Relaxed surfaces of Al2Ti9Bi3Cs (P-3m1)

Miller indices refer to the conventional cell with roughly a = 5.8 Å, c = 22.3 Å. A slab's termination, or an adsorbate's site, needn't be the most stable one. Unless it was free, the lattice is the bulk crystal's, which may come from another functional.

A (02-21) slab (20 Al, 30 Bi, 10 Cs and 90 Ti atoms, net moment 2.1 μB), relaxed in r2SCAN+rVV10 with the first 51 atoms held:
150
Lattice="5.8383 0 0 2.9813 44.4905 0 0 0 28.5721" pbc="T T F"
Cs 2.928 13.082 12.213
Ti 1.507 19.614 12.297
Ti 4.391 19.613 12.309
Al 2.97 41.826 12.316
Ti 5.889 41.86 12.321
Bi 2.916 9.054 12.677
Bi 2.96 37.143 12.853
Ti 5.825 4.338 13.209
Al 2.905 4.371 13.214
Ti 4.369 26.583 13.233
Ti 7.322 26.584 13.221
Cs 2.948 33.115 13.317
Bi 5.844 14.977 13.693
Ti 1.498 22.041 13.74
Ti 2.971 44.283 13.711
Al 5.89 44.306 13.728
Ti 4.334 6.748 13.773
Ti 1.499 6.757 13.759
Ti 4.36 22.044 13.753
Ti 5.855 29 13.826
Bi 2.936 29.17 13.771
Ti 2.967 39.727 14.214
Ti 1.481 2.193 14.287
Ti 4.343 2.195 14.3
Bi 5.835 9.26 14.346
Ti 1.507 17.488 14.267
Ti 4.342 17.48 14.281
Al 2.932 24.421 14.312
Ti 5.85 24.444 14.329
Bi 5.886 39.557 14.269
Cs 5.874 35.612 14.723
Al 2.935 19.865 14.826
Ti 5.854 19.899 14.831
Ti 4.453 42.144 14.806
Ti 7.338 42.143 14.819
Bi 5.862 31.584 15.186
Bi 2.925 15.182 15.363
Ti 1.449 4.623 15.731
Ti 4.333 4.622 15.743
Ti 2.933 26.867 15.719
Al 5.851 26.901 15.723
Cs 2.912 11.154 15.827
Ti 1.462 0.08 16.249
Ti 2.936 22.322 16.22
Al 5.855 22.345 16.238
Bi 2.951 37.506 16.203
Ti 4.324 0.083 16.263
Ti 5.82 7.039 16.335
Bi 2.901 7.209 16.28
Ti 4.445 29.286 16.269
Ti 7.28 29.278 16.283
Cs 5.865 31.956 7.835
Ti 3.172 3.422 8.003
Al 6.02 3.58 8.219
Ti 4.301 25.91 8.407
Ti 7.369 25.893 8.41
Bi 2.981 8.152 8.506
Bi 2.935 14.623 8.465
Bi 5.867 28.4 8.481
Ti 4.617 5.869 8.715
Ti 1.898 5.643 8.847
Al 3.133 43.799 8.772
Ti 6.039 43.77 8.805
Ti 1.509 21.483 8.886
Ti 4.357 21.479 8.894
Ti 2.945 28.354 8.877
Bi 3.06 39.262 8.953
Ti 4.359 17.038 9.247
Ti 1.507 17.034 9.252
Al 5.863 23.808 9.313
Ti 1.69 1.613 9.448
Ti 4.61 1.562 9.364
Cs 3.002 35.427 9.388
Ti 5.995 39.341 9.385
Ti 2.942 23.806 9.474
Cs 5.905 10.301 9.812
Al 5.863 19.297 9.823
Ti 4.595 41.678 9.838
Ti 7.583 41.687 9.824
Ti 2.959 19.353 9.935
Bi 5.851 14.619 9.956
Bi 2.947 31.007 10.033
Ti 4.271 4.043 10.668
Ti 5.854 26.277 10.666
Ti 1.439 4.012 10.84
Al 2.933 26.31 10.768
Bi 5.918 36.979 11.098
Bi 5.897 6.603 11.197
Ti 5.858 21.754 11.198
Ti 4.389 28.668 11.23
Ti 7.363 28.688 11.204
Ti 2.987 6.512 11.274
Al 2.938 21.765 11.297
Ti 4.381 44.027 11.324
Ti 7.345 44.058 11.332
Ti 5.849 17.148 11.64
Bi 5.871 31.216 11.672
Al 5.838 1.899 11.839
Bi 2.932 16.988 11.755
Ti 4.371 24.135 11.82
Ti 7.352 24.137 11.816
Ti 4.383 39.455 11.751
Ti 7.372 39.458 11.754
Ti 2.924 1.901 11.902
Ti 4.424 24.705 16.716
Ti 7.296 24.7 16.717
Al 2.899 2.454 16.751
Bi 5.836 17.611 16.832
Ti 2.915 17.738 16.755
Ti 4.446 40.041 16.789
Ti 7.295 40.026 16.818
Ti 5.819 2.461 16.852
Bi 2.93 31.862 16.906
Ti 1.481 20.2 17.274
Ti 4.372 20.199 17.262
Al 5.888 42.394 17.277
Ti 2.97 42.412 17.384
Cs 5.832 13.748 17.869
Bi 5.823 9.583 18.037
Bi 5.867 37.732 17.963
Ti 2.877 4.862 18.111
Al 5.81 4.921 18.209
Ti 4.359 27.135 18.178
Ti 7.223 27.123 18.202
Cs 5.849 33.755 18.366
Ti 2.892 0.408 18.592
Al 5.812 0.398 18.745
Ti 4.397 22.69 18.655
Ti 7.237 22.709 18.652
Ti 1.473 7.174 18.771
Ti 4.336 7.183 18.764
Ti 2.904 29.634 18.828
Bi 5.827 29.536 18.979
Ti 5.884 40.338 19.147
Ti 1.477 2.738 19.152
Ti 4.328 2.738 19.159
Ti 2.89 25.06 19.202
Ti 1.398 18.363 19.307
Ti 4.4 18.387 19.307
Al 5.815 25.01 19.251
Bi 2.902 15.86 19.418
Bi 2.897 9.6 19.53
Bi 2.96 40.244 19.538
Ti 4.514 42.771 19.636
Ti 7.292 42.778 19.635
Ti 2.921 20.686 19.802
Al 5.84 20.65 19.803
Bi 2.927 32.122 20.018
Cs 2.947 36.486 20.167
Bi 5.804 16.326 20.793
